Relaxed structures: HfSnZnN

In HfSnZnN, every Zn atom was replaced by Mg or Mn. Each began in the structure of HfSnZnN, and the atoms and the lattice relaxed within its symmetry.

HfSnZnN (Cmcm), unstable to distortion according to a learned potential, relaxed in r2SCAN+rVV10:
{"group": "Cmcm", "cell": {"a": 3.244, "b": 21.351, "c": 4.215}, "sites": [["Hf", "4c", 0, 0.087, 0.75], ["N", "4c", 0, 0.3561, 0.25], ["Sn", "4c", 0, 0.3105, 0.75], ["Zn", "4c", 0, 0.4708, 0.75]]}

HfSnZnN (Cmcm), unstable to distortion according to a learned potential, relaxed in rVV10:
{"group": "Cmcm", "cell": {"a": 3.31, "b": 21.499, "c": 4.335}, "sites": [["Hf", "4c", 0, 0.0859, 0.75], ["N", "4c", 0, 0.358, 0.25], ["Sn", "4c", 0, 0.3105, 0.75], ["Zn", "4c", 0, 0.4696, 0.75]]}

HfSnMgN (Cmcm), unstable to distortion according to a learned potential, relaxed in rVV10:
{"group": "Cmcm", "cell": {"a": 3.328, "b": 21.429, "c": 4.813}, "sites": [["Hf", "4c", 0, 0.0976, 0.75], ["Mg", "4c", 0, 0.4642, 0.75], ["N", "4c", 0, 0.3487, 0.25], ["Sn", "4c", 0, 0.31, 0.75]]}

HfSnMnN (Cmcm), unstable to distortion according to a learned potential, relaxed in rVV10:
{"group": "Cmcm", "cell": {"a": 3.169, "b": 25.346, "c": 3.655}, "sites": [["Hf", "4c", 0, 0.0818, 0.75], ["Mn", "4c", 0, 0.4798, 0.75], ["N", "4c", 0, 0.3634, 0.25], ["Sn", "4c", 0, 0.3093, 0.75]]}

HfSnMgN (Cmcm), held on the lattice of HfSnZnN, relaxed in r2SCAN+rVV10:
{"group": "Cmcm", "cell": {"a": 3.244, "b": 21.368, "c": 4.213}, "sites": [["Hf", "4c", 0, 0.1017, 0.75], ["Mg", "4c", 0, 0.4646, 0.75], ["N", "4c", 0, 0.3439, 0.25], ["Sn", "4c", 0, 0.3012, 0.75]]}

HfSnMgN (Cmcm), held on the lattice of HfSnZnN, relaxed in rVV10:
{"group": "Cmcm", "cell": {"a": 3.31, "b": 21.509, "c": 4.334}, "sites": [["Hf", "4c", 0, 0.0988, 0.75], ["Mg", "4c", 0, 0.4646, 0.75], ["N", "4c", 0, 0.3472, 0.25], ["Sn", "4c", 0, 0.3022, 0.75]]}
